Relaxed structures: F-43m LiZnP(110) on I-42d CuInSe2(110)

2 cells of LiZnP(110) on 1 of CuInSe2(110), with [1-1-2] along [1-11]; the film is strained by +2.1% and +1.7% in the plane and −0.7% along its normal. The learned potential PET-MAD placed the film on the substrate, for up to three pairs of terminations. DFT then relaxed up to 6 Å on each side of the interface, with the rest of the substrate held and the rest of the film rigid, and the same atoms of each slab alone.

The interface (11 Cu, 11 In, 22 Li, 22 P, 22 Se and 22 Zn atoms), relaxed in r2SCAN+rVV10:
110
Lattice="7.1032 0 0 -2.3901 6.689 0 0 0 56" pbc="T T F"
Se 2.552 0.927 6.596
Se 4.715 4.078 6.763
Cu 2.667 3.074 7.484
In -1.908 6.515 7.467
Cu 3.309 0.126 8.705
Se 1.193 4.343 8.808
In 5.916 3.265 8.91
Se 5.732 0.689 9.04
Se 2.285 0.762 10.809
In 2.359 3.377 10.932
Cu 4.705 6.684 10.916
Se 4.801 4.273 11.066
Se 5.988 0.937 12.857
In 3.552 0 12.98
Cu -1.195 3.345 12.98
Se 1.099 4.08 13.104
Se 4.65 4.08 14.903
In 0 0 15.026
Cu 2.357 3.345 15.026
Se 2.436 0.937 15.15
Se 1.241 4.282 16.948
Cu 3.552 0 17.072
In -1.195 3.345 17.072
Se 5.845 0.735 17.195
Se 2.294 0.735 18.994
Cu 0 0 19.117
In 2.357 3.345 19.117
Se 4.793 4.282 19.241
Se 5.988 0.937 21.04
In 3.552 0 21.163
Cu -1.195 3.345 21.163
Se 1.099 4.08 21.287
Se 4.653 4.095 23.067
In 0.001 0.019 23.217
Cu 2.374 3.335 23.184
Se 2.444 0.943 23.333
Se 1.269 4.344 25.064
In -1.124 3.332 25.168
Cu 3.573 0.063 25.274
Se 5.878 0.751 25.405
Se 2.355 0.752 27.25
In 2.339 3.365 27.218
Se 4.819 4.346 27.311
Cu -0.039 0.161 27.482
Zn 3.643 0.077 29.317
P 5.912 0.925 29.287
Li 1.147 1.655 29.321
P 1.176 4.26 29.316
Zn -1.116 3.326 29.374
Li 3.547 5.191 29.371
Zn -0.01 0.103 31.278
P 2.389 0.9 31.29
Li 4.738 1.743 31.295
Zn 2.39 3.395 31.275
P 4.75 4.25 31.285
Li -0.04 5.127 31.317
Zn 3.579 0.069 33.288
P 5.939 0.907 33.297
Li 1.185 1.75 33.282
Zn -1.169 3.41 33.287
P 1.199 4.247 33.273
Li 3.546 5.101 33.28
Zn 0.025 0.07 35.277
P 2.388 0.906 35.279
Li 4.747 1.747 35.278
Zn 2.381 3.414 35.277
P 4.744 4.25 35.279
Li 0.001 5.092 35.278
Zn 3.576 0.07 37.276
P 5.939 0.906 37.277
Li 1.196 1.747 37.276
Zn -1.17 3.414 37.276
P 1.193 4.25 37.277
Li 3.552 5.092 37.276
Zn 0.025 0.07 39.274
P 2.388 0.906 39.276
Li 4.747 1.747 39.275
Zn 2.381 3.414 39.274
P 4.744 4.25 39.276
Li 0.001 5.092 39.275
Zn 3.576 0.07 41.273
P 5.939 0.906 41.274
Li 1.196 1.747 41.273
Zn -1.17 3.414 41.273
P 1.193 4.25 41.274
Li 3.552 5.092 41.273
Zn 0.025 0.07 43.271
P 2.388 0.906 43.272
Li 4.747 1.747 43.272
Zn 2.381 3.414 43.271
P 4.744 4.25 43.272
Li 0.001 5.092 43.272
P 5.947 0.902 45.245
P 1.2 4.247 45.245
Zn 3.589 0.061 45.252
Li 1.195 1.751 45.261
Zn -1.157 3.405 45.252
Li 3.551 5.095 45.261
Li 4.699 1.783 47.184
Li -0.047 5.128 47.184
Zn -0.01 0.095 47.283
P 2.358 0.929 47.293
Zn 2.347 3.439 47.283
P 4.715 4.274 47.293
Zn -0.881 3.213 48.818
Zn 1.476 6.558 48.818
P 5.941 0.908 49.245
P 1.195 4.253 49.245
Li 1.23 1.732 49.431
Li 3.586 5.076 49.431

The strained slab of F-43m LiZnP(110) alone (22 Li, 22 P and 22 Zn atoms), relaxed in r2SCAN+rVV10:
66
Lattice="7.1032 0 0 -2.3901 6.689 0 0 0 33.6" pbc="T T F"
Li 1.219 1.739 6.644
Li 3.575 5.083 6.644
P 5.935 0.917 6.835
P 1.188 4.261 6.835
Zn -0.886 3.221 7.259
Zn 1.471 6.565 7.259
Zn -0.009 0.102 8.795
P 2.356 0.936 8.785
Zn 2.347 3.446 8.795
P 4.713 4.28 8.785
Li 4.692 1.793 8.895
Li -0.054 5.138 8.895
Zn 3.589 0.067 10.823
P 5.946 0.908 10.834
Li 1.193 1.757 10.814
Zn -1.158 3.412 10.823
P 1.2 4.252 10.834
Li 3.549 5.101 10.814
Zn 0.023 0.077 12.803
P 2.386 0.913 12.804
Li 4.746 1.755 12.803
Zn 2.38 3.422 12.803
P 4.742 4.258 12.804
Li -0.001 5.099 12.803
Zn 3.575 0.077 14.801
P 5.937 0.913 14.803
Li 1.194 1.755 14.802
Zn -1.172 3.422 14.801
P 1.191 4.258 14.803
Li 3.551 5.099 14.802
Zn 0.023 0.077 16.8
P 2.386 0.913 16.801
Li 4.746 1.755 16.8
Zn 2.38 3.422 16.8
P 4.742 4.258 16.801
Li -0.001 5.099 16.8
Zn 3.575 0.077 18.798
P 5.937 0.913 18.8
Li 1.194 1.755 18.799
Zn -1.172 3.422 18.798
P 1.191 4.258 18.8
Li 3.551 5.099 18.799
Zn 0.023 0.077 20.797
P 2.386 0.913 20.798
Li 4.746 1.755 20.797
Zn 2.38 3.422 20.797
P 4.742 4.258 20.798
Li -0.001 5.099 20.797
Zn 3.588 0.068 22.778
P 5.945 0.909 22.77
Li 1.193 1.758 22.787
Zn -1.159 3.413 22.778
P 1.199 4.254 22.77
Li 3.549 5.103 22.787
Li 4.698 1.79 24.71
Li -0.049 5.135 24.71
Zn -0.011 0.102 24.808
P 2.357 0.937 24.819
Zn 2.345 3.446 24.808
P 4.713 4.281 24.819
Zn -0.882 3.22 26.344
Zn 1.474 6.565 26.344
P 5.94 0.915 26.771
P 1.193 4.26 26.771
Li 1.228 1.739 26.956
Li 3.585 5.083 26.956
